Relaxed surfaces of Cu2Nb8O21 (C2/m)

Miller indices refer to the conventional cell with roughly a = 10.5 Å, b = 6.4 Å, c = 10.2 Å, beta = 100.2°. A slab's termination, or an adsorbate's site, needn't be the most stable one. Unless it was free, the lattice is the bulk crystal's, which may come from another functional.

A (11-4) slab (10 Cu, 40 Nb and 105 O atoms), relaxed in r2SCAN with the first 66 atoms held:
155
Lattice="6.1887 0 0 -2.5437 23.3082 0 0 0 28.3886" pbc="T T F"
Nb 2.31 0.989 11.838
Nb 0.536 3.972 11.822
O -1.914 23.179 11.809
O 2.216 5.09 11.851
O -1.485 14.979 12.119
O 0.648 19.054 12.086
O -0.465 5.779 12.21
O 3.433 9.869 12.295
Nb -1.442 19.074 12.339
Cu 3.681 3.722 12.421
O 1.059 10.878 12.356
Nb -0.998 11.003 12.4
Nb 1.349 20.872 12.513
O 3.891 1.665 12.654
O 3.318 20.529 12.799
O 1.173 2.354 12.961
O 1.574 16.615 13.012
O -0.593 20.896 12.964
O 4.519 7.568 13.063
O 3.741 12.334 13.06
O -0.17 12.701 13.225
O 1.801 8.256 13.37
Nb 1.799 12.358 13.511
Cu 2.011 6.2 13.603
Nb -2.043 22.227 13.624
O 2.258 0.053 13.729
Nb 4.59 14.156 13.685
O 2.089 22.352 13.668
O -0.032 4.143 13.814
O 2.5 14.176 13.938
O -1.556 18.251 13.905
O 3.475 4.831 14.173
Nb 5.155 5.95 14.202
Nb 3.382 8.933 14.186
O 5.062 10.051 14.215
O 6.037 0.707 14.45
O 1.361 19.94 14.484
O 2.381 10.74 14.575
Nb 3.948 0.727 14.704
O 0.09 14.83 14.659
O 3.904 15.839 14.72
Cu 0.338 8.683 14.786
Nb 1.848 15.964 14.765
Nb 0.55 2.524 14.878
O 0.548 6.626 15.018
O 2.518 2.182 15.164
O 4.796 2.549 15.328
O 4.019 7.315 15.326
O 1.176 12.529 15.427
O 0.398 17.295 15.425
O -1.769 21.576 15.377
O 2.676 17.662 15.589
O 4.647 13.217 15.735
Nb -1.544 17.319 15.875
Nb 3.346 3.879 15.988
O 1.29 4.005 16.033
Cu 4.857 11.161 15.967
Nb 1.247 19.117 16.049
O 5.104 5.014 16.094
O 2.813 9.104 16.179
O -0.843 19.136 16.303
O 1.289 23.211 16.269
O 0.132 9.792 16.538
Nb 1.812 10.911 16.567
Nb 0.039 13.894 16.551
O 1.719 15.012 16.58
O 5.532 5.141 7.252
O 1.778 2.235 7.58
O 3.354 20.149 7.932
O 2.118 6.914 8.221
Cu -1.783 21.989 8.304
O 4.674 2.631 8.367
O 0.025 21.497 8.352
O 2.645 13.201 8.523
O -0.02 13.186 8.579
O 2.783 22.779 8.712
Nb 5.21 4.472 8.769
Nb 2.833 2.532 8.89
O 4.116 17.426 8.958
O 3.124 4.46 9.072
Cu 0.175 19.689 9.058
Nb 4.433 12.779 9.164
Nb 3.182 19.227 9.412
O 1.364 18.26 9.526
Nb 1.282 22.262 9.513
Nb 2.343 6.208 9.739
Nb 1.375 14.075 9.704
O 4.564 6.223 9.778
O 1.961 10.21 9.791
O 3.026 0.743 9.863
O 0.659 4.85 9.851
O 4.357 14.359 9.893
O 0.164 15.732 9.983
O -1.441 19.772 10.341
O 2.463 15.721 10.389
Nb 4.384 16.289 10.375
O 2.073 20.678 10.523
O 0.806 7.467 10.562
O 4.73 11.688 10.615
O 1.761 2.593 10.712
O 3.203 7.853 10.789
O 5.151 3.281 11.061
Nb 5.139 7.381 11.157
Nb 1.753 9.252 11.192
O 1.543 13.251 11.242
Nb 1.252 17.199 11.156
Cu 5.561 1.312 11.425
O -0.419 9.309 11.429
O 3.176 17.944 11.378
O -0.69 17.323 11.542
O 0.778 22.455 11.515
Cu 3.004 13.601 16.895
O -0.968 15.694 16.886
O 0.492 20.864 16.856
O 2.718 5.642 16.998
O 2.818 20.254 17.007
O 0.815 1.647 17.192
Nb 0.568 5.603 17.156
Nb 3.371 7.466 17.162
Nb -1.454 21.002 17.212
O 3.375 11.568 17.333
O 5.322 7.078 17.572
O 0.526 12.167 17.654
O 3.794 3.27 17.808
O 1.454 7.483 17.935
O 3.941 17.495 17.857
Nb 1.602 21.918 18.002
O 3.533 22.471 18.017
O 1.267 18.409 18.052
Nb -0.038 8.845 18.186
O -0.349 22.476 18.415
O 4.194 0.559 18.456
O 4.054 8.694 18.54
O 1.695 9.995 18.505
O 0.326 4.731 18.607
O -0.621 14.089 18.562
Nb 0.963 0.802 18.713
Nb -1.46 15.937 18.874
O -1.55 19.924 18.85
Nb 2.82 18.989 18.986
Nb 4.102 2.116 19.222
Cu -0.356 18.489 19.315
O -0.664 10.278 19.399
O 1.878 20.776 19.425
Nb -0.424 12.321 19.489
Nb 3.357 10.328 19.6
O 3.236 15.375 19.666
O 2.377 1.69 19.83
O 5.88 1.707 19.894
Cu 1.602 16.162 20.03
O -0.195 16.675 20.035
O 3.937 12.115 20.058
O 2.701 18.057 20.46
O 0.666 12.563 20.776
O 2.971 9.591 21.076

A (20-1) slab (6 Cu, 24 Nb and 63 O atoms), relaxed in r2SCAN with the first 43 atoms held:
93
Lattice="6.4325 0 0 -3.2163 10.6137 0 0 0 30.1172" pbc="T T F"
O 3.216 2.533 11.664
O 0 6.827 11.803
Nb 0 5.114 12.255
O 0 0.456 12.386
Cu 1.61 1.731 12.721
Cu 4.823 1.731 12.721
O 2.034 5.057 12.735
O 4.398 5.057 12.735
O -1.182 9.018 12.707
O 1.182 9.018 12.707
O 0 3.005 13.056
Nb 3.216 8.961 13.187
O 3.216 7.247 13.639
O 3.216 0.929 13.778
O 0 5.204 14.316
Nb 0 9.558 14.306
Nb 3.216 5.192 14.366
O -2.022 9.733 14.74
O 2.022 9.733 14.74
O 2.057 3.619 14.885
O 4.376 3.619 14.885
Nb 0 3.19 14.95
O 0 7.903 15.219
Nb 3.216 2.002 15.488
O 1.16 1.573 15.552
O 5.273 1.573 15.552
O 2.022 6.073 15.698
O 4.41 6.073 15.698
Nb 0 0 16.072
Nb 0 6.248 16.132
O 0 10.602 16.122
O 0 4.263 16.66
O 3.216 8.558 16.799
Nb 3.216 6.844 17.251
O 3.216 2.187 17.382
O 1.182 0.135 17.703
O 5.251 0.135 17.703
Cu 1.606 3.461 17.717
Cu 4.826 3.461 17.717
O -1.182 6.788 17.731
O 1.182 6.788 17.731
O 3.216 4.736 18.052
Nb 3.216 0.078 18.183
O 0 8.677 7.255
O -1.916 6.87 7.836
O 1.915 6.87 7.836
Cu -1.452 9.984 7.84
Cu 1.452 9.983 7.84
O 3.216 0.692 8.044
O 0 4.881 8.25
Nb 0 7.199 8.314
O 3.216 9.68 8.624
Nb 3.216 7.553 9.056
Nb 0 3.52 9.436
O 3.216 3.45 9.365
O 1.165 1.878 9.586
O 5.267 1.878 9.585
Nb 3.216 1.546 9.685
O -1.191 8.001 9.795
O 1.191 8.001 9.795
O 3.216 6.158 10.316
Nb 0 0.209 10.454
O -1.172 10.518 10.561
O 1.172 10.518 10.561
O -1.177 4.301 10.742
O 1.177 4.302 10.742
Nb 0 8.948 11.047
Nb 3.216 4.434 11.114
O 3.216 8.938 11.137
O -0.019 2.697 18.62
O -0.04 8.985 18.771
Nb -0.013 0.577 19.325
Nb 0.079 6.865 19.306
O 3.202 6.96 19.348
O 2.017 0.882 19.726
O 4.379 0.945 19.689
O 1.177 5.241 19.763
Nb 3.224 4.959 20.042
O -1.138 5.441 20.02
O 3.048 9.544 20.019
Nb -0.01 3.58 20.253
O 4.408 3.381 20.814
O 2.014 3.36 20.873
O 0.838 7.67 20.851
Nb 3.199 1.735 20.987
O -0.01 1.803 20.959
Nb 3.116 7.92 21.206
O 3.084 6.036 21.634
O -1.547 8.341 21.559
O 3.224 0.406 22.294
Nb 0.2 9.01 22.373
O 2.167 8.863 22.527
O -0.161 8.475 23.933
